Relaxed structures from a DFT study of these cases:
- the reaction O-H* + Hf(NMe2)4 → O-Hf(NMe2)3* + HNMe2 (Hf(NMe2)4 = tetrakis(dimethylamido)hafnium) at a full inhibitor layer of acetic acid (bound by AcOH + OH* → C2H3O2* + H2O; 4.5 per nm²), less one molecule per cell, on hydroxylated monoclinic ZrO2(-111), with 4.5 bridging OH per nm²
- tetrakis(dimethylamido)hafnium adsorbed on a full inhibitor layer of acetic acid (bound by AcOH + OH* → C2H3O2* + H2O; 4.5 per nm²), less one molecule per cell, on hydroxylated monoclinic ZrO2(-111), with 4.5 bridging OH per nm²
- the reaction [C2H3O2]* + Hf(NMe2)4 → NMe2* + [C2H3O2]Hf(NMe2)3* (Hf(NMe2)4 = tetrakis(dimethylamido)hafnium) at a full inhibitor layer of acetic acid (bound by AcOH + OH* → C2H3O2* + H2O; 4.5 per nm²), less one molecule per cell, on hydroxylated monoclinic ZrO2(-111), with 4.5 bridging OH per nm²
- the reaction [C2H3O2]* + Hf(NMe2)4 → NMe2* + [C2H3O2]Hf(NMe2)3* (Hf(NMe2)4 = tetrakis(dimethylamido)hafnium) at a full inhibitor layer of acetic acid (bound by AcOH + OH* → C2H3O2* + H2O; 4.5 per nm²) on hydroxylated monoclinic ZrO2(-111), with 4.5 bridging OH per nm²
- tetrakis(dimethylamido)hafnium adsorbed on a full inhibitor layer of acetic acid (bound by AcOH + OH* → C2H3O2* + H2O; 4.5 per nm²) on hydroxylated monoclinic ZrO2(-111), with 4.5 bridging OH per nm²

They can include metastable forms and reference structures, such as a clean host or a free molecule. Learned potentials proposed many of the starting structures, and made any amorphous part.

A slab (C10H22O83Zr36), relaxed in r2SCAN+rVV10 with the first 45 atoms held:
151
Lattice="11.9703 0 0 -4.9808 11.1149 0 0 0 27.5" pbc="T T F"
H 0.136 2.003 6.001
H 6.455 5.707 6.001
H 0.808 9.414 6
H 7.439 2.711 6.131
H 1.79 6.416 6.131
H -3.862 10.115 6.135
O -0.314 2.757 6.399
O 6.005 6.461 6.4
O 0.357 10.167 6.4
O 7.946 3.331 6.665
O 2.297 7.037 6.664
O -3.355 10.739 6.665
O 10.665 0.424 7.316
O 5.014 4.129 7.315
O -0.636 7.834 7.316
O 4.149 0.677 7.63
O 8.146 0.699 7.563
Zr 9.684 2.355 7.648
O -1.501 4.382 7.631
O 2.496 4.404 7.561
Zr 4.033 6.059 7.648
O -3.155 8.109 7.562
O 4.819 8.087 7.63
Zr -1.617 9.764 7.647
Zr 3.741 2.632 8.046
Zr -1.91 6.337 8.046
Zr 4.411 10.042 8.046
Zr 6.226 0.108 8.101
Zr 0.575 3.813 8.1
Zr 6.894 7.518 8.101
O 1.751 2.014 8.175
O 8.07 5.719 8.178
O 2.42 9.424 8.178
Zr 0.501 0.4 8.405
Zr 6.821 4.106 8.405
Zr 1.17 7.811 8.405
O 5.89 2.14 8.743
O 0.24 5.845 8.743
O 6.559 9.55 8.743
O -0.659 2.231 9.026
O 5.661 5.936 9.027
O 0.01 9.641 9.027
O 8.57 3.07 9.241
O 2.919 6.775 9.241
O -2.731 10.48 9.241
O 3.801 3 9.987
O -1.845 6.724 9.98
O 4.459 10.426 9.987
O 6.685 0.186 10.328
O 1.028 3.896 10.312
O 7.34 7.599 10.31
O 0.242 0.322 10.537
O 6.566 4.014 10.544
O 0.917 7.725 10.546
Zr 5.559 2.03 10.853
Zr -0.088 5.742 10.858
Zr 6.202 9.455 10.872
O -1.404 4.176 11.042
O 4.256 0.461 11.058
O 4.912 7.871 11.059
Zr -0.277 2.335 11.157
Zr 6.054 6.04 11.157
Zr 0.408 9.74 11.168
Zr -2.677 10.948 11.244
Zr 8.622 3.555 11.256
Zr 2.968 7.234 11.276
O 9.741 1.746 11.418
O 4.093 5.429 11.397
O -1.546 9.141 11.419
Zr 8.451 0.152 11.606
Zr 2.78 3.881 11.571
Zr -2.878 7.573 11.555
O 1.809 1.859 11.852
O 8.126 5.575 11.861
O 2.478 9.254 11.895
O 7.307 1.995 12.113
O 1.641 5.69 12.113
O -3.992 9.41 12.062
O 4.552 2.92 12.447
O -1.117 6.63 12.436
O 5.204 10.35 12.447
O -0.194 2.817 13.18
O 6.108 6.456 13.168
O 0.474 10.191 13.204
O -2.336 11.038 13.446
O 8.945 3.67 13.467
O 3.3 7.299 13.471
O 8.075 0.032 13.712
O 2.456 3.756 13.654
O -3.19 7.492 13.654
Zr 1.537 1.756 13.944
Zr 7.825 5.482 14.017
Zr 2.24 9.11 14.012
O 0.248 0.209 14.179
Zr 7.713 2.052 14.3
O 6.562 3.872 14.325
O 0.88 7.593 14.262
Zr -3.632 9.469 14.295
Zr 4.554 3.299 14.398
Zr 2.057 5.718 14.429
Zr -1.114 7.045 14.378
O 6.417 8.85 14.499
Zr 5.231 10.731 14.48
O 5.769 1.466 14.715
Zr -1.313 3.644 14.72
O 0.07 5.224 14.693
Zr -0.635 11.008 14.705
O 9.758 1.626 14.792
Zr 5.046 7.303 14.756
O 4.135 5.26 14.895
O -1.591 9.056 14.986
O 3.275 1.734 15.107
O -2.36 5.5 15.088
O 3.978 9.15 15.097
O 0.588 2.694 15.732
O 6.825 6.384 15.673
O 1.2 9.964 15.773
O 2.445 6.939 16.255
O 7.958 2.656 16.43
O 1.997 4.305 16.396
O -3.869 9.949 16.413
H 6.683 5.919 16.501
C 1.356 3.273 16.617
O 5.982 10.684 16.597
O 10.046 3.356 16.829
O 4.551 7.111 16.943
C 0.788 10.357 16.92
O -0.314 10.947 16.982
C 7.082 10.317 17.079
C 8.961 2.827 17.186
C 3.329 6.913 17.166
H 2.03 1.656 17.772
H 2.666 9.931 17.83
C 1.447 2.568 17.932
C 1.629 10.09 18.123
H 0.446 2.276 18.253
H 9.182 1.284 18.585
C 8.858 2.329 18.6
C 2.9 6.618 18.573
H 1.257 9.181 18.602
C 7.209 10.263 18.577
H 1.938 3.185 18.68
H 1.824 6.717 18.684
H 3.174 5.581 18.779
H 1.536 10.908 18.834
H 6.861 9.276 18.894
H -3.724 10.372 18.885
H 7.83 2.363 18.952
H 6.575 11.011 19.049
H 9.519 2.886 19.26
H 3.433 7.252 19.279

A slab (C18H46HfN4O83Zr36), relaxed in r2SCAN+rVV10 with the first 45 atoms held:
188
Lattice="11.9703 0 0 -4.9808 11.1149 0 0 0 30" pbc="T T F"
H 0.136 2.003 6.001
H 6.455 5.707 6.001
H 0.808 9.414 6
H 7.439 2.711 6.131
H 1.79 6.416 6.131
H -3.862 10.115 6.135
O -0.314 2.757 6.399
O 6.005 6.461 6.4
O 0.357 10.167 6.4
O 7.946 3.331 6.665
O 2.297 7.037 6.664
O -3.355 10.739 6.665
O 10.665 0.424 7.316
O 5.014 4.129 7.315
O -0.636 7.834 7.316
O 4.149 0.677 7.63
O 8.146 0.699 7.563
Zr 9.684 2.355 7.648
O -1.501 4.382 7.631
O 2.496 4.404 7.561
Zr 4.033 6.059 7.648
O -3.155 8.109 7.562
O 4.819 8.087 7.63
Zr -1.617 9.764 7.648
Zr 3.741 2.632 8.046
Zr -1.91 6.337 8.046
Zr 4.411 10.042 8.046
Zr 6.226 0.108 8.101
Zr 0.575 3.813 8.1
Zr 6.894 7.518 8.101
O 1.751 2.014 8.175
O 8.07 5.719 8.178
O 2.42 9.424 8.178
Zr 0.501 0.4 8.405
Zr 6.821 4.106 8.405
Zr 1.17 7.811 8.405
O 5.89 2.14 8.743
O 0.24 5.845 8.743
O 6.559 9.55 8.743
O -0.659 2.231 9.026
O 5.661 5.936 9.027
O 0.01 9.641 9.027
O 8.57 3.07 9.241
O 2.919 6.775 9.241
O -2.731 10.48 9.241
O 3.805 3.012 9.981
O -1.845 6.722 9.978
O 4.467 10.441 9.985
O 6.686 0.185 10.33
O 1.026 3.904 10.31
O 7.341 7.597 10.303
O 0.24 0.323 10.538
O 6.564 4.019 10.543
O 0.915 7.725 10.547
Zr -0.083 5.739 10.848
Zr 5.556 2.033 10.855
Zr 6.2 9.454 10.863
O 4.251 0.462 11.035
O -1.412 4.176 11.03
O 4.915 7.867 11.029
Zr -0.283 2.338 11.167
Zr 6.057 6.041 11.158
Zr 0.401 9.739 11.175
Zr -2.678 10.964 11.237
Zr 8.614 3.574 11.268
Zr 2.974 7.249 11.277
O 4.105 5.441 11.422
O -1.554 9.14 11.434
O 9.745 1.746 11.454
Zr -2.887 7.551 11.55
Zr 8.448 0.146 11.597
Zr 2.787 3.883 11.561
O 1.802 1.88 11.845
O 8.098 5.581 11.881
O 2.479 9.262 11.888
O 7.311 1.997 12.1
O 1.65 5.703 12.111
O -3.995 9.401 12.051
O 4.544 2.915 12.441
O -1.127 6.605 12.421
O 5.175 10.278 12.457
O -0.184 2.894 13.183
O 6.132 6.544 13.194
O 0.488 10.208 13.198
O -2.319 11.075 13.408
O 8.925 3.711 13.496
O 3.325 7.343 13.469
O 2.449 3.766 13.63
O 8.086 0.033 13.708
O -3.191 7.504 13.65
O 0.202 0.246 13.925
Zr 1.529 1.785 13.944
Zr 2.27 9.129 14.018
Zr 7.753 5.529 14.12
O 0.887 7.615 14.192
Zr -3.605 9.505 14.202
Zr 7.695 2.041 14.269
O 6.551 3.866 14.274
Zr -1.098 7.069 14.341
Zr 4.526 3.321 14.407
Zr 2.067 5.746 14.369
Zr 5.273 10.76 14.463
O 5.758 1.468 14.678
O 9.78 1.644 14.734
Zr -1.349 3.67 14.697
O 0.061 5.254 14.723
O 6.516 8.899 14.718
Zr -0.642 11.033 14.688
O 4.125 5.311 14.817
Zr 5.093 7.292 14.798
O -1.579 9.058 14.937
O 3.271 1.751 15.069
O -2.377 5.564 15.119
O 4.031 9.166 15.117
O 0.572 2.746 15.8
O 1.211 9.975 15.787
O 6.733 6.237 15.854
O -3.532 10.623 16.098
O 2.378 7.003 16.217
O 2.057 4.345 16.3
H 5.842 3.584 16.394
O 7.899 2.309 16.454
O 6.275 11.048 16.525
C 1.147 3.573 16.625
O 9.842 3.354 16.746
H 8.851 6.348 16.667
C -4.481 11.041 16.841
H 4.112 3.224 16.86
O 4.47 7.04 16.931
C 0.756 10.372 16.914
O -0.36 10.942 16.943
C 8.959 2.528 17.11
H 7.921 8.464 17.06
C 5.152 3.358 17.214
C 3.223 6.968 17.152
H -2.29 8.574 17.185
H 5.462 2.374 17.599
H -1.075 6.344 17.562
N 8.807 6.666 17.64
C -3.185 8.13 17.634
H 5.875 8.949 17.721
H 2.595 9.984 17.919
H 9.801 0.858 18.006
C 0.664 3.611 18.045
Hf 6.51 6.012 18.047
H 1.803 1.054 18.072
C 0.943 0.395 18.196
H -0.241 3.031 18.179
N 5.235 4.397 18.2
C -1.921 6.174 18.245
C 1.544 10.138 18.156
C 9.208 1.716 18.341
H 0.492 4.652 18.317
H -2.001 5.108 18.44
H 1.65 6.868 18.584
C 2.736 6.86 18.559
H 1.156 9.239 18.642
H 0.145 0.88 18.75
H 1.457 3.237 18.694
H -3.291 8.485 18.661
H 8.281 1.363 18.782
C 5.665 8.863 18.786
H -3.682 10.645 18.757
H 1.408 10.972 18.843
H 4.61 9.163 18.92
H 3.112 5.93 18.979
H 9.79 2.274 19.072
H 3.401 3.931 19.129
H -1.721 6.702 19.175
H 3.144 7.669 19.164
N 5.93 7.538 19.296
H 6.267 9.619 19.312
C 4.474 4.016 19.364
H 6.92 3.107 19.471
N 7.474 5.117 19.704
H 4.778 3.032 19.756
C 7.373 3.768 20.207
H 4.592 4.743 20.171
H 8.337 6.922 20.372
H 8.365 3.363 20.464
C 8.255 5.873 20.66
C 5.622 7.489 20.706
H 9.271 5.465 20.79
H 4.576 7.786 20.896
H 6.777 3.71 21.136
H 5.763 6.485 21.102
H 6.251 8.18 21.29
H 7.794 5.849 21.662

A slab (C16H39HfN3O83Zr36), relaxed in r2SCAN+rVV10 with the first 45 atoms held:
178
Lattice="11.9703 0 0 -4.9808 11.1149 0 0 0 30" pbc="T T F"
H 0.136 2.003 6.001
H 6.455 5.707 6.001
H 0.808 9.414 6
H 7.439 2.711 6.131
H 1.79 6.416 6.131
H -3.862 10.115 6.135
O -0.314 2.757 6.399
O 6.005 6.461 6.4
O 0.357 10.167 6.4
O 7.946 3.331 6.665
O 2.297 7.037 6.664
O -3.355 10.739 6.665
O 10.665 0.424 7.316
O 5.014 4.129 7.315
O -0.636 7.834 7.316
O 4.149 0.677 7.63
O 8.146 0.699 7.563
Zr 9.684 2.355 7.648
O -1.501 4.382 7.631
O 2.496 4.404 7.561
Zr 4.033 6.059 7.648
O -3.155 8.109 7.562
O 4.819 8.087 7.63
Zr -1.617 9.764 7.648
Zr 3.741 2.632 8.046
Zr -1.91 6.337 8.046
Zr 4.411 10.042 8.046
Zr 6.226 0.108 8.101
Zr 0.575 3.813 8.1
Zr 6.894 7.518 8.101
O 1.751 2.014 8.175
O 8.07 5.719 8.178
O 2.42 9.424 8.178
Zr 0.501 0.4 8.405
Zr 6.821 4.106 8.405
Zr 1.17 7.811 8.405
O 5.89 2.14 8.743
O 0.24 5.845 8.743
O 6.559 9.55 8.743
O -0.659 2.231 9.026
O 5.661 5.936 9.027
O 0.01 9.641 9.027
O 8.57 3.07 9.241
O 2.919 6.775 9.241
O -2.731 10.48 9.241
O 3.803 3 9.986
O -1.847 6.719 9.983
O 4.459 10.429 9.988
O 6.685 0.184 10.328
O 1.026 3.901 10.313
O 7.341 7.595 10.308
O 0.239 0.322 10.537
O 6.566 4.015 10.544
O 0.916 7.724 10.546
Zr 5.559 2.028 10.854
Zr -0.09 5.742 10.859
Zr 6.2 9.455 10.869
O -1.408 4.178 11.046
O 4.256 0.46 11.057
Zr 6.059 6.036 11.148
O 4.914 7.871 11.055
Zr -0.28 2.336 11.159
Zr 0.406 9.739 11.171
Zr -2.678 10.951 11.239
Zr 8.616 3.562 11.266
Zr 2.969 7.239 11.273
O 9.74 1.747 11.427
O 4.095 5.434 11.398
O -1.55 9.14 11.421
Zr 8.451 0.15 11.607
Zr 2.783 3.882 11.564
Zr -2.879 7.561 11.56
O 1.806 1.863 11.847
O 8.117 5.576 11.881
O 2.478 9.256 11.895
O 7.304 1.991 12.111
O 1.642 5.696 12.119
O -3.992 9.407 12.054
O 4.553 2.921 12.448
O -1.109 6.632 12.442
O 5.199 10.337 12.453
O -0.191 2.839 13.178
O 6.106 6.471 13.16
O 0.48 10.184 13.206
O -2.331 11.05 13.434
O 8.919 3.672 13.477
O 3.295 7.317 13.469
O 2.449 3.753 13.636
O 8.077 0.025 13.718
O -3.194 7.494 13.66
Zr 1.536 1.769 13.943
Zr 2.242 9.116 14.02
O 0.242 0.222 14.133
Zr 7.787 5.507 14.078
Zr 7.706 2.044 14.295
O 6.55 3.873 14.345
O 0.89 7.589 14.289
Zr -3.615 9.48 14.256
Zr 4.537 3.301 14.404
Zr 2.055 5.716 14.403
Zr -1.113 7.043 14.387
O 6.431 8.867 14.521
Zr 5.244 10.731 14.483
O 5.76 1.462 14.701
Zr -1.341 3.643 14.703
O 0.068 5.216 14.712
Zr 5.066 7.305 14.719
Zr -0.636 11.015 14.702
O 9.772 1.625 14.758
O 4.122 5.278 14.851
O -1.577 9.053 14.957
O 3.271 1.737 15.103
O -2.368 5.503 15.079
O 3.99 9.145 15.123
O 6.779 6.384 15.739
O 0.577 2.686 15.763
O 1.203 9.968 15.79
O 2.022 4.294 16.33
O 2.433 6.91 16.313
O -3.767 10.06 16.324
O 7.969 2.52 16.422
C 1.211 3.411 16.634
H 5.769 3.651 16.638
O 6.097 10.798 16.603
O 10.014 3.327 16.806
O 4.555 6.994 16.907
C 0.738 10.316 16.931
C -4.71 10.57 17.016
O -0.356 10.925 16.966
H -2.914 7.82 17.085
C 8.992 2.681 17.154
C 3.325 6.779 17.182
H -1.559 6.708 17.383
H 4.262 3.477 17.605
C 5.364 3.517 17.647
Hf 6.625 6.319 17.757
C -2.456 7.172 17.838
H 2.556 9.846 17.936
H 5.718 2.532 17.98
C 0.919 3.156 18.082
H 4.722 9.019 18.121
H 0.112 2.443 18.198
C 1.5 9.975 18.165
H 9.269 0.955 18.301
N 8.594 6.168 18.316
H 1.613 0.279 18.435
C -4.325 10.874 18.435
C 8.991 1.998 18.49
N 5.843 4.589 18.496
H 2.901 5.234 18.497
H 1.111 9.028 18.549
H 1.828 2.785 18.562
H 0.655 4.102 18.557
C 2.967 6.323 18.557
H -2.1 7.83 18.649
H 1.983 6.697 18.835
H 7.995 2.016 18.931
H -1.879 4.816 18.924
H -4.176 9.918 18.941
H 1.347 10.737 18.927
H -0.104 0.335 18.955
N 6.138 7.826 19.13
C 5.111 8.848 19.123
H 9.722 2.438 19.164
C 9.21 5.343 19.322
H 3.73 6.589 19.282
H 5.502 9.806 19.489
H 8.506 4.593 19.691
H 4.268 8.597 19.791
C 5.552 4.333 19.887
H 4.474 4.186 20.065
H 6.059 3.423 20.245
H -2.415 5.938 20.187
C 6.764 7.802 20.439
H 5.879 5.165 20.515
H 7.562 7.061 20.485
H 7.201 8.779 20.708
H 6.034 7.567 21.233

A slab (C10H22O83Zr36), relaxed in r2SCAN+rVV10 with the first 45 atoms held:
151
Lattice="11.9703 0 0 -4.9808 11.1149 0 0 0 27.5" pbc="T T F"
H 0.136 2.003 6.001
H 6.455 5.707 6.001
H 0.808 9.414 6
H 7.439 2.711 6.131
H 1.79 6.416 6.131
H -3.862 10.115 6.135
O -0.314 2.757 6.399
O 6.005 6.461 6.4
O 0.357 10.167 6.4
O 7.946 3.331 6.665
O 2.297 7.037 6.664
O -3.355 10.739 6.665
O 10.665 0.424 7.316
O 5.014 4.129 7.315
O -0.636 7.834 7.316
O 4.149 0.677 7.63
O 8.146 0.699 7.563
Zr 9.684 2.355 7.648
O -1.501 4.382 7.631
O 2.496 4.404 7.561
Zr 4.033 6.059 7.648
O -3.155 8.109 7.562
O 4.819 8.087 7.63
Zr -1.617 9.764 7.647
Zr 3.741 2.632 8.046
Zr -1.91 6.337 8.046
Zr 4.411 10.042 8.046
Zr 6.226 0.108 8.101
Zr 0.575 3.813 8.1
Zr 6.894 7.518 8.101
O 1.751 2.014 8.175
O 8.07 5.719 8.178
O 2.42 9.424 8.178
Zr 0.501 0.4 8.405
Zr 6.821 4.106 8.405
Zr 1.17 7.811 8.405
O 5.89 2.14 8.743
O 0.24 5.845 8.743
O 6.559 9.55 8.743
O -0.659 2.231 9.026
O 5.661 5.936 9.027
O 0.01 9.641 9.027
O 8.57 3.07 9.241
O 2.919 6.775 9.241
O -2.731 10.48 9.241
O 3.801 3 9.987
O -1.845 6.724 9.98
O 4.459 10.426 9.987
O 6.685 0.186 10.328
O 1.028 3.896 10.312
O 7.34 7.599 10.31
O 0.242 0.322 10.537
O 6.566 4.014 10.544
O 0.917 7.725 10.546
Zr 5.56 2.03 10.853
Zr -0.088 5.742 10.858
Zr 6.202 9.455 10.872
O -1.404 4.176 11.041
O 4.256 0.46 11.058
O 4.912 7.871 11.059
Zr -0.277 2.335 11.157
Zr 6.054 6.04 11.157
Zr 0.408 9.74 11.168
Zr -2.677 10.948 11.244
Zr 8.622 3.555 11.256
Zr 2.969 7.234 11.276
O 9.741 1.746 11.418
O 4.093 5.43 11.398
O -1.546 9.141 11.419
Zr 8.451 0.152 11.606
Zr 2.78 3.881 11.571
Zr -2.879 7.572 11.554
O 1.809 1.86 11.851
O 8.126 5.575 11.861
O 2.478 9.255 11.895
O 7.307 1.995 12.114
O 1.641 5.69 12.113
O -3.992 9.41 12.062
O 4.552 2.919 12.447
O -1.118 6.629 12.436
O 5.203 10.35 12.448
O -0.193 2.818 13.179
O 6.108 6.457 13.168
O 0.475 10.193 13.204
O -2.336 11.039 13.445
O 8.945 3.671 13.467
O 3.3 7.3 13.47
O 8.076 0.033 13.712
O 2.456 3.756 13.653
O -3.19 7.491 13.653
Zr 1.537 1.756 13.943
Zr 7.826 5.482 14.017
Zr 2.24 9.111 14.013
O 0.248 0.209 14.177
Zr 7.713 2.052 14.301
O 6.562 3.872 14.323
O 0.879 7.594 14.259
Zr -3.633 9.469 14.294
Zr 4.555 3.299 14.398
Zr 2.058 5.718 14.428
Zr -1.114 7.046 14.378
O 6.417 8.851 14.5
Zr 5.231 10.732 14.481
O 5.77 1.466 14.718
Zr -1.312 3.645 14.719
O 0.07 5.225 14.694
Zr -0.635 11.008 14.705
O 9.758 1.626 14.793
Zr 5.046 7.302 14.756
O 4.136 5.261 14.894
O -1.591 9.056 14.983
O 3.276 1.734 15.107
O -2.36 5.501 15.088
O 3.979 9.15 15.096
O 0.589 2.694 15.731
O 6.824 6.383 15.673
O 1.203 9.966 15.777
O 2.443 6.942 16.249
O 7.96 2.663 16.431
O 1.998 4.305 16.396
O -3.866 9.954 16.411
H 6.688 5.923 16.504
C 1.359 3.271 16.616
O 5.984 10.687 16.597
O 10.05 3.358 16.828
O 4.547 7.114 16.943
C 0.787 10.364 16.921
O -0.321 10.943 16.979
C 7.086 10.324 17.078
C 8.963 2.835 17.187
C 3.323 6.928 17.164
H 2.031 1.646 17.759
H 2.631 9.81 17.841
C 1.454 2.561 17.927
C 1.634 10.137 18.129
H 0.455 2.272 18.253
H 9.161 1.296 18.595
C 8.857 2.347 18.604
C 2.878 6.657 18.57
C 7.217 10.278 18.576
H 1.954 3.17 18.676
H 3.005 5.585 18.74
H 1.824 6.892 18.696
H 1.16 9.374 18.75
H 1.679 11.054 18.714
H 6.878 9.289 18.899
H -3.716 10.397 18.881
H 7.831 2.404 18.961
H 6.578 11.023 19.046
H 9.531 2.896 19.258
H 3.495 7.195 19.288

A slab (C18H46HfN4O83Zr36), relaxed in r2SCAN+rVV10 with the first 45 atoms held:
188
Lattice="11.9703 0 0 -4.9808 11.1149 0 0 0 30" pbc="T T F"
H 0.136 2.003 6.001
H 6.455 5.707 6.001
H 0.808 9.414 6
H 7.439 2.711 6.131
H 1.79 6.416 6.131
H -3.862 10.115 6.135
O -0.314 2.757 6.399
O 6.005 6.461 6.4
O 0.357 10.167 6.4
O 7.946 3.331 6.665
O 2.297 7.037 6.664
O -3.355 10.739 6.665
O 10.665 0.424 7.316
O 5.014 4.129 7.315
O -0.636 7.834 7.316
O 4.149 0.677 7.63
O 8.146 0.699 7.563
Zr 9.684 2.355 7.648
O -1.501 4.382 7.631
O 2.496 4.404 7.561
Zr 4.033 6.059 7.648
O -3.155 8.109 7.562
O 4.819 8.087 7.63
Zr -1.617 9.764 7.648
Zr 3.741 2.632 8.046
Zr -1.91 6.337 8.046
Zr 4.411 10.042 8.046
Zr 6.226 0.108 8.101
Zr 0.575 3.813 8.1
Zr 6.894 7.518 8.101
O 1.751 2.014 8.175
O 8.07 5.719 8.178
O 2.42 9.424 8.178
Zr 0.501 0.4 8.405
Zr 6.821 4.106 8.405
Zr 1.17 7.811 8.405
O 5.89 2.14 8.743
O 0.24 5.845 8.743
O 6.559 9.55 8.743
O -0.659 2.231 9.026
O 5.661 5.936 9.027
O 0.01 9.641 9.027
O 8.57 3.07 9.241
O 2.919 6.775 9.241
O -2.731 10.48 9.241
O 3.792 2.98 9.988
O -1.845 6.715 9.978
O 4.454 10.413 9.989
O 6.678 0.185 10.333
O 1.029 3.886 10.314
O 7.336 7.601 10.311
O 0.247 0.324 10.535
O 6.561 4.01 10.539
O 0.917 7.728 10.552
Zr 5.557 2.031 10.853
Zr -0.083 5.739 10.856
Zr 6.201 9.457 10.87
O 4.263 0.454 11.091
O -1.393 4.172 11.064
Zr 6.05 6.031 11.146
O 4.911 7.879 11.084
Zr -0.275 2.328 11.164
Zr 8.624 3.553 11.245
Zr 0.402 9.748 11.207
Zr 2.962 7.233 11.273
Zr -2.671 10.948 11.252
O 9.736 1.75 11.395
O 4.08 5.428 11.371
O -1.548 9.139 11.419
Zr -2.876 7.567 11.541
Zr 8.449 0.159 11.601
Zr 2.781 3.874 11.572
O 8.134 5.568 11.844
O 1.805 1.843 11.878
O 2.466 9.263 11.904
O 7.31 1.995 12.102
O 1.634 5.683 12.115
O -3.982 9.421 12.058
O 4.546 2.928 12.437
O -1.107 6.638 12.428
O 5.238 10.424 12.431
O 6.082 6.385 13.147
O -0.21 2.743 13.207
O 0.441 10.14 13.287
O 8.951 3.647 13.455
O 3.268 7.287 13.451
O -2.327 11.032 13.495
O 2.445 3.742 13.647
O -3.201 7.467 13.624
O 8.075 0.031 13.7
Zr 1.546 1.751 13.977
Zr 7.814 5.462 13.994
Zr 2.207 9.104 14.011
Zr 7.7 2.043 14.283
O 6.547 3.862 14.255
O 0.868 7.582 14.321
O 6.368 8.825 14.31
Zr -3.637 9.429 14.269
O 0.298 0.177 14.369
Zr 4.553 3.306 14.392
Zr 2.054 5.709 14.421
Zr -1.123 7.026 14.371
Zr 5.241 10.705 14.462
O 5.755 1.456 14.686
Zr -1.347 3.617 14.719
O 0.052 5.193 14.677
Zr 5.038 7.283 14.707
O 9.744 1.596 14.84
O 4.131 5.269 14.858
Zr -0.653 11.017 14.858
O -1.625 9.021 14.989
O 3.981 9.135 15.04
O 3.293 1.753 15.12
O -2.382 5.503 15.083
O 6.824 6.365 15.642
O 0.554 2.727 15.786
O 1.308 10.078 15.878
O 2.47 6.935 16.241
O 7.917 2.794 16.333
O 2.004 4.331 16.346
H 7.308 6.884 16.292
O -4.117 9.187 16.425
H 1.677 0.312 16.583
C 1.13 3.507 16.649
O 5.984 10.413 16.6
O 9.99 3.439 16.826
H 5.356 2.811 16.903
O 4.577 7.146 16.908
C 1.829 10.695 16.884
C 3.363 6.916 17.144
C 6.858 9.651 17.075
C 8.841 3.04 17.159
H 3.434 9.279 17.236
N -1.31 10.911 17.255
H 3.871 10.972 17.286
C 2.345 0.423 17.441
O 6.264 0.599 17.355
H -2.101 8.926 17.392
H 4.194 4.055 17.475
H -0.347 9.049 17.516
C 3.086 10.255 17.542
H 2.472 1.501 17.584
C 5.105 3.494 17.725
H 5.929 4.219 17.778
C -1.288 9.536 17.787
C 0.66 3.433 18.066
H -0.14 4.169 18.174
H 1.83 0.021 18.319
H 0.245 2.457 18.306
C 2.933 6.614 18.544
H 6.048 8.351 18.511
C 6.715 9.22 18.509
C 8.564 2.843 18.622
H 2.743 5.54 18.589
H 2.923 10.344 18.616
H 1.471 3.701 18.738
H 7.51 2.638 18.8
H 1.995 7.118 18.765
H 7.673 8.928 18.935
H -1.389 9.522 18.892
Hf 4.778 0.701 18.952
H 9.159 1.994 18.97
N 4.967 2.73 18.957
H 6.248 10.007 19.1
H 8.895 3.719 19.181
H 3.701 6.878 19.268
H 0.825 8.791 19.524
H 2.453 2.495 19.947
C 4.936 3.593 20.116
H 4.132 4.341 20.052
H 5.879 4.151 20.229
N 1.078 10.768 20.171
H 1.257 1.235 20.297
H 2.362 9.092 20.346
C 1.291 9.354 20.335
N 3.298 0.647 20.421
C 2.252 1.627 20.572
H 4.77 3.011 21.025
H 6.517 1.47 21.129
C 6.682 0.395 21.246
H -2.851 10.164 21.183
H 7.773 0.237 21.27
H 0.873 8.976 21.284
H -1.095 9.95 21.309
C -1.895 10.687 21.364
H 2.175 1.974 21.615
H 6.288 0.102 22.232
H -1.938 11.06 22.4
